Relaxed crystal structures

PbSnS2 (Pmc21), relaxed in vdW-DF-cx:
{"group": "Pmc2_1", "cell": {"a": 4.083, "b": 4.229, "c": 11.377}, "sites": [["Pb", "2a", 0, 0.151, 0], ["Sn", "2b", 0.5, 0.3652, 0.2391], ["S", "2a", 0, 0.2242, 0.7539], ["S", "2b", 0.5, 0.2998, 0.4636]]}

PbSnS2 (Pmn21), relaxed in vdW-DF-cx:
{"group": "Pmn2_1", "cell": {"a": 4.133, "b": 11.702, "c": 4.144}, "sites": [["Sn", "2a", 0, 0.8769, 0.09], ["S", "2a", 0, 0.1208, 0.1158], ["Pb", "2a", 0, 0.3741, 0.094], ["S", "2a", 0, 0.6287, 0.0986]]}

KSbS2 (C2/c), relaxed in vdW-DF-cx:
{"group": "C2/c", "cell": {"a": 8.781, "b": 8.919, "c": 6.883, "beta": 121.77}, "sites": [["K", "4e", 0, 0.1407, 0.25], ["Sb", "4e", 0, 0.5957, 0.25], ["S", "8f", 0.2054, 0.4227, 0.2215]]}

NaSbS2 (C2/c), relaxed in vdW-DF-cx:
{"group": "C2/c", "cell": {"a": 8.137, "b": 8.151, "c": 6.838, "beta": 123.89}, "sites": [["Na", "4e", 0, 0.1335, 0.25], ["Sb", "4e", 0, 0.6054, 0.25], ["S", "8f", 0.2248, 0.4057, 0.2376]]}

SrPbS2 (P4/mmm), relaxed in vdW-DF-cx:
{"group": "P4/mmm", "cell": {"a": 4.211, "c": 5.943}, "sites": [["Pb", "1a", 0, 0, 0], ["Sr", "1d", 0.5, 0.5, 0.5], ["S", "1c", 0.5, 0.5, 0], ["S", "1b", 0, 0, 0.5]]}

SrPbS2 (R-3m), relaxed in vdW-DF-cx:
{"group": "R-3m", "cell": {"a": 4.216, "c": 20.7}, "sites": [["Sr", "3a", 0, 0, 0], ["Pb", "3b", 0, 0, 0.5], ["S", "6c", 0, 0, 0.2511]]}

CaPbS2 (P4/mmm), relaxed in vdW-DF-cx:
{"group": "P4/mmm", "cell": {"a": 4.104, "c": 5.804}, "sites": [["Pb", "1a", 0, 0, 0], ["Ca", "1d", 0.5, 0.5, 0.5], ["S", "1c", 0.5, 0.5, 0], ["S", "1b", 0, 0, 0.5]]}

SrSnS2 (Pm), relaxed in vdW-DF-cx:
{"group": "Pm", "cell": {"a": 4.199, "b": 4.153, "c": 5.928, "beta": 91.48}, "sites": [["Sn", "1a", 0.04, 0, 0.02], ["Sr", "1b", 0.5349, 0.5, 0.5071], ["S", "1b", 0.4781, 0.5, 0.0087], ["S", "1a", 0.0357, 0, 0.4722]]}

LiSbS2 (C2/c), relaxed in vdW-DF-cx:
{"group": "C2/c", "cell": {"a": 7.647, "b": 7.657, "c": 6.645, "beta": 124.94}, "sites": [["Li", "4e", 0, 0.1246, 0.25], ["Sb", "4e", 0, 0.6172, 0.25], ["S", "8f", 0.2485, 0.3801, 0.2518]]}

CaPbS2 (I41/amd), relaxed in vdW-DF-cx:
{"group": "I4_1/amd", "origin": 1, "cell": {"a": 5.8, "c": 11.602}, "sites": [["Pb", "4a", 0, 0, 0], ["Ca", "4b", 0, 0, 0.5], ["S", "8e", 0, 0, 0.2578]]}

CaSnS2 (I41/amd), relaxed in vdW-DF-cx:
{"group": "I4_1/amd", "origin": 1, "cell": {"a": 5.713, "c": 11.492}, "sites": [["Sn", "4a", 0, 0, 0], ["Ca", "4b", 0, 0, 0.5], ["S", "8e", 0, 0, 0.2548]]}

TlSbS2 (R-3m), relaxed in vdW-DF-cx:
{"group": "R-3m", "cell": {"a": 3.996, "c": 21.865}, "sites": [["Tl", "3a", 0, 0, 0], ["Sb", "3b", 0, 0, 0.5], ["S", "6c", 0, 0, 0.2366]]}
